Relaxed structures from a DFT study of an As dangling bond (backed by two Ga and one Al) near the interface of Al2O3 on As-terminated GaAs(001)

They can include metastable forms and reference structures, such as a clean host or a free molecule. Learned potentials proposed many of the starting structures, and made any amorphous part.

A reaction's end (Al56As56Ga48H5O79, net moment 1 μB), relaxed in r2SCAN:
244
Lattice="11.3358 0 0 0 11.3358 0 -0.0883 -0.3394 31.3893" pbc="T T T"
As 10.183 4.084 0.168
As 1.081 6.517 0.222
As 3.589 3.524 0.262
As 0.805 0.415 0.374
As 7.135 7.106 0.489
As 10.264 10.019 0.544
As 4.765 10.17 0.748
As 6.484 0.584 0.949
Ga 8.45 5.273 1.558
Ga 11.178 2.523 1.694
Ga 2.577 5.254 1.661
Ga 5.289 2.667 1.784
Ga 0.028 8.011 1.779
Ga 2.672 11.024 1.909
Ga 5.682 8.218 2.01
Ga 8.499 10.918 2.075
As 6.988 3.919 3.075
As 4.085 6.713 3.111
As 1.295 3.843 3.226
As 9.779 6.711 3.157
As 4.051 1.158 3.322
As 9.85 1.166 3.284
As 1.36 9.474 3.26
As 7.073 9.541 3.485
Ga 5.57 5.342 4.532
Ga 8.35 2.55 4.635
Ga 11.203 5.295 4.583
Ga 11.275 10.979 4.635
Ga 2.766 8.07 4.67
Ga 5.544 11.043 4.701
Ga 2.676 2.543 4.751
Ga 8.49 8.057 4.758
As 1.31 6.68 6.047
As 1.309 1.049 6.105
As 6.99 1.108 6.077
As 9.798 3.921 6.059
As 4.185 3.953 6.05
As 6.969 6.685 6.071
As 4.148 9.557 6.063
As 9.878 9.568 6.082
Ga 5.576 2.527 7.481
Ga 11.213 2.479 7.479
Ga 2.75 5.322 7.491
Ga 8.396 5.305 7.503
Ga 11.284 8.135 7.476
Ga 5.584 8.156 7.473
Ga 2.747 10.973 7.506
Ga 8.425 10.991 7.471
As 4.181 1.082 8.883
As 9.825 1.064 8.911
As 1.325 3.884 8.885
As 6.993 3.898 8.922
As 9.838 6.74 8.878
As 4.167 6.754 8.898
As 1.343 9.538 8.907
As 7.012 9.569 8.884
Ga 2.758 2.483 10.312
Ga 8.413 2.482 10.331
Ga 5.595 5.35 10.312
Ga 11.243 5.312 10.294
Ga 8.432 8.148 10.306
Ga 2.761 8.152 10.341
Ga 11.248 10.949 10.304
Ga 5.617 11.017 10.3
As 1.346 1.026 11.687
As 4.184 3.936 11.707
As 9.797 3.942 11.724
As 1.339 6.698 11.723
As 7.035 6.734 11.742
As 4.196 9.605 11.701
As 9.823 9.551 11.742
As 7.039 1.06 11.762
Ga 11.213 2.446 13.018
Ga 5.646 2.566 13.11
Ga 11.223 8.081 13.119
Ga 5.642 8.217 13.09
Ga 2.795 11.003 13.149
Ga 2.763 5.308 13.171
Ga 8.407 5.327 13.25
Ga 8.452 10.972 13.22
As 1.325 3.761 14.437
As 9.918 1.085 14.541
As 4.224 1.187 14.488
As 4.255 6.807 14.508
As 1.348 9.487 14.464
As 7.003 9.534 14.623
As 6.999 3.884 14.687
As 9.873 6.72 14.668
Ga 11.199 5.029 15.905
Ga 2.799 8.176 15.926
Ga 0.083 10.973 15.903
Ga 5.634 11.134 15.904
Ga 2.767 2.494 15.996
Ga 5.46 5.308 16.031
Ga 8.507 2.428 16.08
Ga 8.514 8.218 16.124
As 1.884 6.064 17.013
As 9.555 10.141 17.142
As 3.683 10.196 17.151
As 1.827 0.606 17.398
As 3.668 4.344 17.442
As 7.022 1.019 17.54
As 10.114 3.571 17.496
As 7.052 6.67 17.498
H 5.925 2.104 17.72
H 1.387 6.29 18.427
Al 8.714 5.205 18.591
Al 10.059 9.838 19.402
Al 4.267 10.257 19.491
O 9.768 6.108 19.678
Al 6.427 7.391 19.713
O 10.93 8.327 19.937
O 5.097 8.728 19.998
O 5.332 0.283 20.083
O 8.432 10.133 20.111
O 2.757 1.991 20.242
O 8.21 4.346 20.158
O 2.266 7.486 20.212
O 2.601 10.307 20.162
Al 7.293 0.128 20.279
Al 1.506 0.57 20.383
O 5.512 3.245 20.408
O 5.162 6.252 20.436
Al 1.222 9.067 20.371
O 0.089 10.649 20.396
O 8.28 1.605 20.549
Al 4.472 1.795 20.557
O 0.287 1.963 20.601
O 0.386 4.628 20.607
Al 3.973 7.545 20.683
Al 7.276 3.071 20.817
O 2.878 4.683 20.797
Al 1.579 5.908 20.773
O 7.78 7.743 20.775
Al 1.567 3.269 20.926
Al 9.919 4.759 20.92
Al 9.627 7.418 20.905
Al 4.629 4.695 21.122
Al 10.009 1.667 21.276
Al 7.906 9.237 21.845
O 9.724 3.273 22.065
O 9.641 8.9 22.129
O 1.1 9.046 22.146
O 7.233 10.92 22.106
O 9.773 6.058 22.166
O 1.817 0.616 22.253
O 4.438 1.698 22.328
O 3.802 7.71 22.416
Al 10.971 10.121 22.355
O 10.16 0.394 22.47
O 1.358 6.364 22.493
O 7.051 2.915 22.594
O 4.903 4.523 22.834
O 1.528 3.452 22.874
O 4.189 10.236 22.924
Al 3.447 0.381 22.994
Al 2.11 7.905 22.995
O 6.718 8.517 23.144
Al 4.976 8.797 23.245
Al 5.485 2.607 23.431
Al 8.607 3.077 23.431
Al 1.4 1.8 23.535
Al 7.551 0.225 23.734
Al 1.354 5.067 23.704
Al 9.584 5.943 23.896
O 11.264 10.346 24.149
O 8.676 1.547 24.218
O 6.051 0.935 24.351
O 8.555 4.519 24.398
O 8.78 7.393 24.448
Al 10.088 0.403 24.485
O 2.786 1.122 24.471
O 0.006 1.797 24.548
O 2.836 5.615 24.547
O 8.698 10.411 24.539
Al 4.669 5.056 24.567
O 2.108 8.479 24.649
O 11.143 5.395 24.651
Al 6.778 7.659 24.799
O 4.983 3.313 24.935
O 4.959 8.226 24.915
O 6.338 5.928 25.009
Al 9.14 8.886 25.335
Al 0.825 9.52 25.356
Al 3.528 8.997 25.788
Al 7.57 4.933 25.877
O 4.291 10.59 25.932
Al 5.65 0.363 25.981
Al 2.897 0.534 26.157
O 7.578 8.531 26.241
O 10.777 8.746 26.236
Al 0.031 1.981 26.313
Al 2.814 6.044 26.33
O 1.947 10.341 26.373
O 10.352 0.515 26.454
O 4.222 5.049 26.47
Al 10.849 5.148 26.513
Al 4.789 3.39 26.711
O 9 5.683 26.685
O 4.502 1.512 26.826
O 1.742 1.852 26.786
O 7.017 0.048 26.925
O 10.639 3.444 26.88
O 6.618 3.822 26.947
O 1.241 5.576 26.89
O 3.211 7.689 26.958
Al 7.702 8.434 27.973
Al 11.149 8.704 28.048
Al 10.358 0.342 28.218
O 3.782 3.142 28.403
O 10.685 5.427 28.439
Al 1.779 2.353 28.524
O 7.399 6.788 28.523
O 9.418 8.735 28.493
Al 6.962 0.158 28.638
Al 8.928 5.767 28.556
O 1.05 7.605 28.625
O 0.21 10.36 28.64
Al 4.475 1.406 28.732
O 11.223 1.787 28.704
Al 6.895 3.584 28.71
Al 1.13 5.701 28.8
Al 2.964 7.717 28.753
Al 10.589 3.543 28.886
O 8.577 4.035 28.896
O 5.16 -0.228 29.002
O 6.282 1.943 28.983
O 8.833 0.117 29.089
O 2.684 0.887 29.061
O 1.13 3.877 29.083
O 2.958 5.898 29.061
O 7.161 9.585 29.235
O 5.686 4.837 29.348
O 4.839 7.831 29.274
O 2.925 9.446 29.362
Al 3.931 4.473 29.62
Al 1.745 10.764 29.551
Al 6.055 6.565 29.704
Al 4.723 9.572 29.743
Al 8.867 9.828 29.867
O 9.437 6.609 30.158
H 10.229 6.268 30.643
H 8.76 6.931 30.845
H 6.768 0.413 30.88

A reaction's end (Al56As56Ga48H5O79, net moment 1 μB), relaxed in r2SCAN:
244
Lattice="11.3358 0 0 0 11.3358 0 -0.0883 -0.3394 31.3893" pbc="T T T"
As 10.039 3.991 0.162
As 3.562 3.58 0.299
As 0.791 0.418 0.372
As 1.669 7.11 0.38
As 7.214 7.252 0.453
As 10.241 10.029 0.558
As 4.753 10.188 0.743
As 6.472 0.607 0.947
Ga 8.431 5.394 1.542
Ga 11.17 2.523 1.721
Ga 2.693 5.354 1.738
Ga 5.29 2.702 1.782
Ga 0.034 8.114 1.852
Ga 2.672 11.058 1.91
Ga 5.699 8.236 1.995
Ga 8.492 10.945 2.082
As 6.999 3.972 3.061
As 1.297 3.915 3.194
As 9.813 6.741 3.155
As 4.156 6.766 3.2
As 4.058 1.194 3.32
As 9.848 1.183 3.309
As 1.374 9.553 3.324
As 7.067 9.573 3.486
Ga 8.355 2.6 4.629
Ga 11.218 5.329 4.6
Ga 5.619 5.37 4.578
Ga 2.678 2.593 4.728
Ga 2.782 8.124 4.707
Ga 8.504 8.104 4.748
Ga 11.286 11.034 4.682
Ga 5.55 11.08 4.705
As 1.327 1.111 6.119
As 7 1.149 6.075
As 4.191 3.983 6.052
As 9.808 3.955 6.066
As 1.323 6.715 6.059
As 7.011 6.724 6.092
As 4.168 9.603 6.087
As 9.888 9.599 6.093
Ga 11.223 2.52 7.494
Ga 5.58 2.555 7.484
Ga 8.419 5.336 7.523
Ga 2.763 5.352 7.499
Ga 5.604 8.189 7.483
Ga 11.292 8.163 7.487
Ga 2.759 11.017 7.517
Ga 8.43 11.026 7.473
As 4.194 1.115 8.896
As 9.834 1.093 8.913
As 1.338 3.919 8.897
As 7.002 3.926 8.923
As 4.182 6.783 8.901
As 9.856 6.768 8.895
As 1.354 9.571 8.908
As 7.026 9.601 8.892
Ga 2.767 2.511 10.32
Ga 8.418 2.506 10.334
Ga 11.257 5.338 10.31
Ga 5.605 5.374 10.316
Ga 2.771 8.179 10.341
Ga 8.441 8.174 10.313
Ga 5.626 11.043 10.309
Ga 11.255 10.974 10.307
As 1.354 1.048 11.688
As 4.194 3.961 11.711
As 9.805 3.962 11.727
As 1.353 6.724 11.729
As 7.044 6.756 11.744
As 4.204 9.627 11.704
As 9.833 9.574 11.745
As 7.049 1.082 11.767
Ga 11.218 2.462 13.02
Ga 5.652 2.584 13.112
Ga 11.23 8.1 13.122
Ga 5.647 8.235 13.092
Ga 2.772 5.328 13.174
Ga 2.8 11.023 13.151
Ga 8.459 10.988 13.222
Ga 8.412 5.346 13.251
As 1.333 3.777 14.434
As 9.924 1.098 14.541
As 4.229 1.205 14.487
As 4.263 6.824 14.509
As 1.354 9.504 14.463
As 7.009 9.549 14.623
As 7.005 3.9 14.686
As 9.879 6.737 14.667
Ga 11.202 5.041 15.9
Ga 2.804 8.191 15.925
Ga 0.088 10.984 15.905
Ga 5.64 11.15 15.901
Ga 2.769 2.507 15.997
Ga 5.465 5.321 16.031
Ga 8.509 2.437 16.076
Ga 8.519 8.23 16.125
As 1.884 6.078 17.006
As 3.69 10.207 17.145
As 9.559 10.152 17.143
As 1.832 0.615 17.397
As 3.669 4.36 17.439
As 7.022 1.032 17.536
As 10.125 3.571 17.485
As 7.059 6.67 17.494
H 5.924 2.117 17.711
H 1.384 6.306 18.417
Al 8.714 5.189 18.583
Al 10.054 9.824 19.403
Al 4.263 10.241 19.488
O 9.765 6.089 19.672
Al 6.417 7.376 19.709
O 10.921 8.309 19.929
O 5.086 8.708 19.99
O 5.333 0.263 20.08
O 8.21 4.32 20.145
O 8.421 10.111 20.104
O 2.754 1.97 20.243
O 2.259 7.465 20.205
O 2.595 10.287 20.154
Al 7.289 0.106 20.289
Al 1.502 0.548 20.388
O 5.511 3.224 20.4
O 5.154 6.234 20.43
Al 1.216 9.046 20.368
O 0.086 10.629 20.394
O 8.281 1.581 20.55
Al 4.47 1.775 20.554
O 0.283 1.941 20.605
O 0.381 4.605 20.601
Al 3.964 7.526 20.68
Al 7.275 3.048 20.812
O 2.873 4.662 20.795
Al 1.572 5.886 20.766
O 7.769 7.721 20.773
Al 1.562 3.247 20.926
Al 9.913 4.737 20.914
Al 9.617 7.398 20.897
Al 4.625 4.673 21.112
Al 10.006 1.642 21.284
Al 7.894 9.21 21.849
O 9.719 3.252 22.066
O 9.631 8.875 22.12
O 1.096 9.022 22.143
O 7.228 10.897 22.106
O 9.754 6.037 22.153
O 1.817 0.593 22.254
O 4.437 1.678 22.324
O 3.79 7.689 22.413
Al 10.964 10.086 22.358
O 10.16 0.362 22.471
O 1.343 6.343 22.483
O 7.05 2.889 22.587
O 4.908 4.494 22.823
O 1.519 3.426 22.873
O 4.18 10.215 22.92
Al 3.448 0.364 22.994
Al 2.1 7.877 22.998
O 6.699 8.495 23.141
Al 4.958 8.775 23.25
Al 5.483 2.591 23.425
Al 8.6 3.056 23.434
Al 1.397 1.775 23.534
Al 7.542 0.203 23.735
Al 1.347 5.046 23.693
Al 9.558 5.925 23.881
O 8.674 1.52 24.213
O 11.243 10.291 24.155
O 6.043 0.914 24.348
O 8.536 4.501 24.396
O 8.766 7.379 24.437
Al 10.077 0.361 24.479
O 2.788 1.107 24.471
O 0.007 1.738 24.548
O 2.847 5.604 24.509
O 8.684 10.382 24.535
Al 4.674 5.035 24.553
O 11.122 5.369 24.616
O 2.091 8.435 24.657
Al 6.764 7.644 24.797
O 4.986 3.294 24.93
O 4.938 8.206 24.919
O 6.327 5.912 25
Al 9.131 8.86 25.342
Al 0.807 9.475 25.37
Al 3.509 8.982 25.804
Al 7.562 4.932 25.889
O 4.29 10.571 25.937
Al 5.646 0.349 25.981
Al 2.895 0.508 26.151
O 7.558 8.519 26.229
Al 0.019 1.918 26.311
Al 2.821 6.044 26.285
O 10.766 8.7 26.252
O 1.949 10.309 26.359
O 10.338 0.454 26.455
O 4.212 5.032 26.455
Al 10.809 5.112 26.46
Al 4.785 3.377 26.707
O 8.989 5.674 26.68
O 4.492 1.498 26.822
O 1.729 1.806 26.795
O 10.617 3.395 26.818
O 1.247 5.524 26.798
O 7.014 0.044 26.926
O 6.605 3.815 26.951
O 3.197 7.667 26.974
Al 7.674 8.398 27.961
Al 11.113 8.643 28.081
Al 10.328 0.281 28.223
O 10.703 5.36 28.34
O 3.789 3.127 28.41
Al 1.745 2.313 28.529
O 7.356 6.751 28.474
O 9.377 8.757 28.471
Al 6.948 0.14 28.639
Al 1.126 5.635 28.644
Al 8.963 5.786 28.624
O 1.031 7.532 28.618
Al 4.468 1.394 28.724
O 11.179 1.756 28.678
Al 6.903 3.573 28.705
O 0.202 10.313 28.65
Al 10.549 3.522 28.783
Al 2.942 7.678 28.786
O 8.602 3.992 28.873
O 5.145 -0.238 28.999
O 6.28 1.932 28.984
O 8.806 0.078 29.116
O 2.672 0.876 29.084
O 1.097 3.842 29.07
O 2.914 5.843 29.051
O 7.107 9.55 29.226
O 4.807 7.79 29.303
O 2.92 9.429 29.343
O 5.695 4.818 29.384
Al 1.739 10.737 29.55
Al 3.934 4.455 29.622
Al 6.07 6.556 29.707
Al 4.724 9.546 29.73
Al 8.81 9.77 29.884
O 9.567 6.549 30.084
H 8.984 6.986 30.718
H 6.762 0.427 30.879
H 0.595 5.862 31.025

A reaction's end (Al56As56Ga48H5O79, net moment 1 μB), relaxed in r2SCAN:
244
Lattice="11.3358 0 0 0 11.3358 0 -0.0883 -0.3394 31.3893" pbc="T T T"
As 9.754 3.625 0.041
As 3.626 3.604 0.334
As 7.548 7.38 0.285
As 0.903 0.433 0.371
As 10.382 10.042 0.57
As 4.874 10.198 0.749
As 2.368 7.636 0.768
As 6.607 0.641 0.899
Ga 8.652 5.403 1.413
Ga 11.266 2.617 1.617
Ga 5.441 2.75 1.757
Ga 2.906 5.449 1.766
Ga 0.286 8.245 1.92
Ga 5.967 8.277 1.912
Ga 2.803 11.099 1.91
Ga 8.655 11.029 2.075
As 7.142 4.073 3.006
As 1.41 4.003 3.133
As 10 6.792 3.078
As 4.397 6.86 3.207
As 4.194 1.258 3.294
As 10.008 1.276 3.288
As 1.516 9.701 3.433
As 7.232 9.643 3.46
Ga 8.485 2.676 4.578
Ga 0.017 5.391 4.58
Ga 5.799 5.413 4.597
Ga 2.803 2.676 4.675
Ga 2.955 8.205 4.703
Ga 8.677 8.161 4.694
Ga 5.683 11.138 4.679
Ga 0.053 11.163 4.734
As 7.128 1.22 6.04
As 4.312 4.048 6.032
As 9.928 4.025 6.045
As 1.467 6.78 6.03
As 1.465 1.225 6.128
As 7.176 6.802 6.078
As 4.313 9.679 6.093
As 10.01 9.661 6.09
Ga 0 2.604 7.493
Ga 5.694 2.607 7.458
Ga 2.881 5.412 7.485
Ga 8.549 5.397 7.516
Ga 0.086 8.221 7.467
Ga 5.741 8.248 7.473
Ga 2.878 11.091 7.507
Ga 8.536 11.086 7.454
As 4.306 1.18 8.891
As 9.94 1.155 8.895
As 1.446 3.993 8.896
As 7.108 3.985 8.903
As 4.298 6.843 8.885
As 9.977 6.831 8.886
As 1.464 9.637 8.892
As 7.136 9.667 8.89
Ga 2.861 2.566 10.31
Ga 8.511 2.558 10.319
Ga 0.019 5.395 10.31
Ga 5.701 5.421 10.303
Ga 2.871 8.233 10.324
Ga 8.543 8.226 10.3
Ga 0.012 11.027 10.291
Ga 5.72 11.095 10.304
As 1.438 1.102 11.676
As 4.281 4.013 11.705
As 9.891 4.012 11.719
As 1.442 6.783 11.723
As 7.135 6.806 11.73
As 9.921 9.628 11.736
As 4.289 9.68 11.697
As 7.136 1.136 11.76
Ga 11.289 2.5 13.015
Ga 5.724 2.623 13.107
Ga -0.036 8.144 13.114
Ga 5.723 8.273 13.077
Ga 2.868 11.065 13.14
Ga 2.843 5.37 13.166
Ga 8.485 5.386 13.243
Ga 8.53 11.029 13.215
As 1.394 3.82 14.43
As 9.987 1.135 14.54
As 4.29 1.244 14.482
As 4.329 6.865 14.495
As 1.414 9.548 14.454
As 7.069 9.591 14.615
As 7.069 3.941 14.681
As 9.938 6.781 14.666
Ga 5.685 -0.157 15.898
Ga 11.25 5.076 15.897
Ga 2.858 8.222 15.906
Ga 0.139 11.014 15.904
Ga 2.822 2.538 15.993
Ga 5.513 5.354 16.018
Ga 8.555 2.464 16.073
Ga 8.559 8.265 16.124
As 1.938 6.112 16.99
As 3.728 10.23 17.141
As 9.606 10.181 17.147
As 1.877 0.642 17.393
As 3.72 4.394 17.433
As 7.052 1.061 17.537
As 10.158 3.611 17.483
As 7.068 6.706 17.5
H 5.953 2.147 17.7
H 1.454 6.356 18.401
Al 8.692 5.187 18.573
Al 10.016 9.8 19.41
Al 4.222 10.216 19.495
O 9.715 6.075 19.694
Al 6.369 7.354 19.722
O 10.874 8.287 19.957
O 5.034 8.684 20.016
O 5.296 0.242 20.08
O 8.164 4.284 20.119
O 8.377 10.076 20.103
O 2.209 7.445 20.238
O 2.549 10.264 20.159
Al 7.247 0.073 20.287
O 2.701 1.944 20.261
Al 1.454 0.524 20.4
O 5.447 3.197 20.392
O 5.104 6.21 20.446
Al 1.168 9.026 20.391
O 0.04 10.607 20.411
O 8.238 1.545 20.548
Al 4.417 1.743 20.559
O 0.232 1.913 20.591
O 0.324 4.582 20.613
Al 3.915 7.502 20.712
Al 7.217 3.013 20.776
O 2.808 4.637 20.798
Al 1.512 5.864 20.782
O 7.712 7.692 20.803
Al 1.502 3.22 20.933
Al 9.856 4.71 20.915
Al 9.565 7.376 20.922
Al 4.561 4.644 21.106
Al 9.962 1.604 21.272
Al 7.835 9.18 21.869
O 9.666 3.213 22.049
O 9.575 8.854 22.144
O 7.173 10.867 22.106
O 9.699 6.003 22.168
O 1.045 9.005 22.168
O 1.739 0.567 22.272
O 4.368 1.64 22.328
O 3.732 7.653 22.449
Al 10.91 10.066 22.379
O 10.119 0.347 22.488
O 1.276 6.317 22.501
O 6.969 2.831 22.553
O 4.809 4.456 22.825
O 1.437 3.39 22.884
O 4.105 10.187 22.933
Al 3.372 0.337 23.006
Al 2.036 7.85 23.025
O 6.634 8.478 23.169
Al 4.893 8.756 23.28
Al 5.406 2.567 23.417
Al 8.526 2.993 23.381
Al 1.309 1.742 23.564
Al 7.464 0.17 23.741
Al 1.251 5.007 23.697
Al 9.468 5.876 23.89
O 8.597 1.488 24.214
O 11.157 10.249 24.186
O 8.403 4.45 24.301
O 5.97 0.885 24.362
O 8.692 7.345 24.437
Al 10.003 0.338 24.512
O 2.714 1.077 24.483
O 8.604 10.353 24.542
O -0.07 1.715 24.602
Al 4.542 5.006 24.556
O 11.034 5.314 24.634
O 2.721 5.562 24.557
O 2.018 8.405 24.687
Al 6.696 7.612 24.817
O 4.917 3.274 24.93
O 6.206 5.881 24.98
O 4.881 8.193 24.953
Al 9.073 8.832 25.329
Al 0.732 9.446 25.404
Al 7.4 4.805 25.766
Al 3.44 8.946 25.839
Al 5.578 0.316 25.998
O 4.215 10.543 25.958
Al 2.819 0.481 26.166
O 7.532 8.466 26.264
O 10.678 8.678 26.297
Al -0.074 1.886 26.385
Al 2.691 5.997 26.353
O 1.874 10.283 26.385
O 10.246 0.409 26.477
O 4.091 4.983 26.472
Al 10.759 5.075 26.475
O 8.859 5.543 26.513
Al 4.673 3.335 26.707
O 4.419 1.471 26.829
O 1.665 1.798 26.788
O 6.952 0.011 26.939
O 10.528 3.384 26.885
O 6.49 3.775 26.947
O 1.107 5.549 26.908
O 3.126 7.623 27.002
Al 7.666 8.355 27.991
Al 11.065 8.61 28.121
Al 10.262 0.207 28.251
Al 8.738 5.585 28.279
O 3.705 3.104 28.431
O 10.469 5.463 28.396
Al 1.706 2.308 28.514
O 7.365 6.685 28.481
O 11.121 1.688 28.641
O 9.356 8.546 28.636
Al 6.902 0.062 28.658
Al 4.409 1.343 28.732
Al 6.762 3.518 28.717
O 0.986 7.55 28.691
O 0.157 10.272 28.661
O 8.451 3.945 28.83
Al 2.892 7.64 28.819
Al 10.46 3.436 28.87
Al 0.947 5.661 28.852
O 5.1 -0.289 28.998
O 6.192 1.882 28.99
O 0.965 3.809 29.013
O 8.757 -0.074 29.136
O 2.624 0.849 29.057
O 2.805 5.823 29.128
O 7.048 9.474 29.229
O 4.789 7.73 29.319
O 2.909 9.398 29.343
O 5.63 4.818 29.398
Al 1.715 10.699 29.544
Al 3.863 4.455 29.636
Al 4.709 9.495 29.744
Al 6.068 6.533 29.754
Al 8.743 9.629 30.012
O 0.241 5.778 30.627
H 6.882 0.483 30.83
H 11.038 4.981 30.938
H 0.848 6.008 31.369

A reaction's end (Al56As56Ga48H5O79, net moment 1 μB), relaxed in r2SCAN:
244
Lattice="11.3358 0 0 0 11.3358 0 -0.0883 -0.3394 31.3893" pbc="T T T"
As 10.183 4.084 0.168
As 1.08 6.517 0.222
As 3.589 3.524 0.262
As 0.805 0.415 0.374
As 7.135 7.106 0.49
As 10.264 10.019 0.544
As 4.765 10.17 0.748
As 6.484 0.584 0.949
Ga 8.45 5.273 1.558
Ga 11.178 2.523 1.694
Ga 2.577 5.254 1.661
Ga 5.289 2.667 1.784
Ga 0.028 8.011 1.779
Ga 2.672 11.024 1.909
Ga 5.682 8.218 2.01
Ga 8.499 10.918 2.075
As 6.988 3.919 3.075
As 4.085 6.713 3.111
As 1.295 3.843 3.226
As 9.779 6.711 3.157
As 4.051 1.158 3.322
As 9.85 1.166 3.284
As 1.36 9.474 3.26
As 7.073 9.542 3.485
Ga 5.57 5.342 4.532
Ga 8.35 2.55 4.635
Ga 11.203 5.295 4.583
Ga 11.275 10.979 4.635
Ga 2.766 8.07 4.67
Ga 5.544 11.043 4.701
Ga 2.676 2.543 4.751
Ga 8.49 8.057 4.758
As 1.31 6.68 6.047
As 1.309 1.049 6.105
As 6.99 1.108 6.077
As 9.798 3.921 6.059
As 4.185 3.953 6.05
As 6.969 6.685 6.071
As 4.148 9.557 6.063
As 9.878 9.568 6.082
Ga 5.576 2.527 7.481
Ga 11.213 2.479 7.479
Ga 2.75 5.322 7.491
Ga 8.396 5.305 7.503
Ga 11.284 8.135 7.476
Ga 5.584 8.156 7.473
Ga 2.747 10.973 7.506
Ga 8.425 10.991 7.471
As 4.181 1.082 8.883
As 9.825 1.064 8.911
As 1.325 3.884 8.885
As 6.993 3.898 8.922
As 9.838 6.74 8.878
As 4.167 6.754 8.898
As 1.343 9.538 8.907
As 7.012 9.569 8.884
Ga 2.758 2.483 10.312
Ga 8.413 2.482 10.331
Ga 5.595 5.35 10.312
Ga 11.243 5.312 10.294
Ga 8.432 8.148 10.306
Ga 2.761 8.151 10.341
Ga 11.248 10.949 10.304
Ga 5.617 11.017 10.3
As 1.346 1.026 11.687
As 4.184 3.936 11.707
As 9.797 3.942 11.724
As 1.339 6.698 11.723
As 7.036 6.734 11.742
As 4.196 9.605 11.701
As 9.823 9.551 11.742
As 7.039 1.06 11.762
Ga 11.213 2.446 13.018
Ga 5.646 2.565 13.11
Ga 11.223 8.08 13.119
Ga 5.642 8.217 13.09
Ga 2.795 11.003 13.149
Ga 2.763 5.308 13.171
Ga 8.407 5.327 13.25
Ga 8.452 10.972 13.22
As 1.325 3.761 14.437
As 9.918 1.085 14.541
As 4.224 1.187 14.488
As 4.255 6.807 14.507
As 1.348 9.487 14.464
As 7.003 9.534 14.623
As 6.999 3.884 14.687
As 9.873 6.72 14.668
Ga 11.199 5.029 15.905
Ga 2.799 8.175 15.926
Ga 0.083 10.973 15.903
Ga 5.635 11.134 15.904
Ga 2.767 2.494 15.996
Ga 5.46 5.308 16.031
Ga 8.507 2.428 16.08
Ga 8.514 8.218 16.124
As 1.884 6.064 17.013
As 9.555 10.141 17.142
As 3.683 10.196 17.151
As 1.827 0.606 17.398
As 3.668 4.344 17.442
As 7.022 1.019 17.54
As 10.114 3.571 17.496
As 7.052 6.67 17.498
H 5.925 2.104 17.72
H 1.387 6.29 18.427
Al 8.714 5.205 18.591
Al 10.059 9.838 19.402
Al 4.267 10.257 19.491
O 9.768 6.108 19.678
Al 6.426 7.391 19.713
O 10.93 8.327 19.937
O 5.097 8.728 19.998
O 5.332 0.283 20.083
O 8.432 10.133 20.111
O 2.757 1.991 20.242
O 8.21 4.346 20.158
O 2.266 7.486 20.212
O 2.601 10.307 20.162
Al 7.293 0.128 20.279
Al 1.506 0.571 20.383
O 5.512 3.245 20.408
O 5.162 6.252 20.436
Al 1.222 9.067 20.371
O 0.089 10.649 20.396
O 8.28 1.605 20.549
Al 4.472 1.795 20.557
O 0.287 1.963 20.601
O 0.386 4.628 20.607
Al 3.973 7.544 20.683
Al 7.275 3.071 20.817
O 2.878 4.683 20.797
Al 1.579 5.907 20.773
O 7.78 7.743 20.775
Al 1.567 3.269 20.926
Al 9.919 4.759 20.92
Al 9.627 7.418 20.905
Al 4.629 4.695 21.122
Al 10.009 1.667 21.276
Al 7.906 9.237 21.846
O 9.724 3.273 22.065
O 9.641 8.9 22.129
O 1.1 9.046 22.146
O 7.233 10.92 22.105
O 9.773 6.058 22.166
O 1.817 0.616 22.253
O 4.438 1.698 22.328
O 3.802 7.71 22.416
Al 10.971 10.121 22.355
O 10.16 0.394 22.47
O 1.358 6.364 22.493
O 7.051 2.915 22.594
O 4.903 4.523 22.834
O 1.528 3.452 22.874
O 4.189 10.236 22.924
Al 3.447 0.381 22.994
Al 2.11 7.905 22.995
O 6.718 8.517 23.144
Al 4.976 8.797 23.245
Al 5.485 2.607 23.431
Al 8.607 3.077 23.431
Al 1.4 1.8 23.535
Al 7.551 0.225 23.734
Al 1.354 5.067 23.704
Al 9.584 5.943 23.896
O 11.264 10.346 24.149
O 8.676 1.547 24.218
O 6.051 0.935 24.351
O 8.555 4.519 24.398
O 8.78 7.393 24.448
Al 10.088 0.403 24.485
O 2.786 1.122 24.471
O 0.006 1.797 24.548
O 2.836 5.615 24.547
O 8.698 10.411 24.539
Al 4.669 5.056 24.567
O 2.108 8.478 24.649
O 11.143 5.395 24.651
Al 6.778 7.659 24.799
O 4.982 3.313 24.935
O 4.959 8.226 24.915
O 6.338 5.928 25.009
Al 9.139 8.886 25.335
Al 0.825 9.52 25.356
Al 3.528 8.997 25.788
Al 7.57 4.933 25.877
O 4.291 10.59 25.932
Al 5.65 0.363 25.981
Al 2.897 0.534 26.157
O 7.577 8.531 26.241
O 10.777 8.746 26.236
Al 0.031 1.981 26.313
Al 2.813 6.044 26.33
O 1.947 10.341 26.373
O 10.352 0.515 26.454
O 4.222 5.048 26.47
Al 10.849 5.148 26.513
Al 4.789 3.39 26.711
O 9 5.683 26.685
O 4.502 1.512 26.826
O 1.742 1.852 26.786
O 7.017 0.048 26.925
O 10.639 3.444 26.88
O 6.618 3.822 26.947
O 1.241 5.576 26.89
O 3.211 7.689 26.958
Al 7.702 8.434 27.973
Al 11.148 8.704 28.048
Al 10.358 0.342 28.218
O 3.782 3.142 28.403
O 10.685 5.427 28.439
Al 1.778 2.353 28.524
O 7.399 6.788 28.523
O 9.418 8.735 28.493
Al 6.962 0.158 28.638
Al 8.928 5.767 28.556
O 1.05 7.605 28.625
O 0.209 10.36 28.64
Al 4.475 1.406 28.732
O 11.223 1.786 28.704
Al 6.895 3.584 28.71
Al 1.13 5.701 28.8
Al 2.964 7.717 28.753
Al 10.589 3.543 28.886
O 8.576 4.035 28.896
O 5.16 -0.228 29.001
O 6.282 1.943 28.983
O 8.832 0.117 29.089
O 2.684 0.887 29.061
O 1.13 3.877 29.083
O 2.958 5.898 29.061
O 7.161 9.585 29.235
O 5.686 4.837 29.348
O 4.839 7.831 29.274
O 2.925 9.445 29.363
Al 3.931 4.473 29.62
Al 1.745 10.764 29.551
Al 6.055 6.565 29.704
Al 4.722 9.572 29.743
Al 8.867 9.828 29.867
O 9.437 6.609 30.158
H 10.229 6.268 30.643
H 8.76 6.93 30.845
H 6.767 0.413 30.88
